Relaxed surfaces of C3W2Be2 (P63/mmc)

Miller indices refer to the conventional cell with roughly a = 3.0 Å, c = 15.7 Å. A slab's termination, or an adsorbate's site, needn't be the most stable one. Unless it was free, the lattice is the bulk crystal's, which may come from another functional.

A (0001) slab (4 Be, 6 C and 4 W atoms), relaxed in r2SCAN:
14
Lattice="2.98 0 0 -1.49 2.5807 0 0 0 29.4447" pbc="T T F"
Be 1.49 0.86 7.445
C 0 1.72 7.876
W 0 0 9.301
C 1.49 0.86 10.711
W 0 0 12.111
C 0 1.72 13.517
Be 1.49 0.86 14.052
Be 0 1.72 15.393
C 1.49 0.86 15.928
W 0 0 17.333
C 0 1.72 18.734
W 0 0 20.144
C 1.49 0.86 21.568
Be 0 1.72 22

A (10-10) slab (16 Be, 24 C and 16 W atoms), relaxed in r2SCAN:
56
Lattice="2.98 0 0 0 16.0455 0 0 0 26.7833" pbc="T T F"
C 0 4.011 7.725
W 1.49 2.67 8.422
W 1.49 5.352 8.422
C 0 1.162 8.959
C 0 6.861 8.959
Be 0 8.708 9.183
Be 0 15.361 9.183
Be 1.49 0.657 9.838
Be 1.49 7.366 9.838
C 1.49 9.308 9.879
C 1.49 14.76 9.879
C 1.49 4.011 10.029
W 0 2.59 10.844
W 0 5.432 10.844
W 0 10.537 10.928
W 0 13.531 10.928
C 1.49 12.034 11.468
C 1.49 1.198 11.646
C 1.49 6.824 11.646
Be 1.49 8.641 11.645
Be 1.49 15.427 11.645
Be 0 0.707 12.522
C 0 4.011 12.549
Be 0 7.316 12.522
C 0 9.207 12.51
C 0 14.862 12.51
W 1.49 2.614 13.423
W 1.49 5.409 13.423
W 1.49 10.637 13.361
W 1.49 13.432 13.361
C 0 12.034 14.234
C 0 1.184 14.274
C 0 6.839 14.274
Be 0 8.73 14.261
Be 0 15.338 14.261
Be 1.49 0.618 15.138
Be 1.49 7.404 15.138
C 1.49 9.221 15.137
C 1.49 14.847 15.137
C 1.49 4.011 15.316
W 0 2.515 15.855
W 0 5.508 15.855
W 0 10.613 15.94
W 0 13.455 15.94
C 1.49 12.034 16.754
C 1.49 1.285 16.904
C 1.49 6.738 16.904
Be 1.49 8.679 16.945
Be 1.49 15.389 16.945
Be 0 0.685 17.601
Be 0 7.338 17.601
C 0 9.185 17.824
C 0 14.884 17.824
W 1.49 10.693 18.361
W 1.49 13.375 18.361
C 0 12.034 19.059
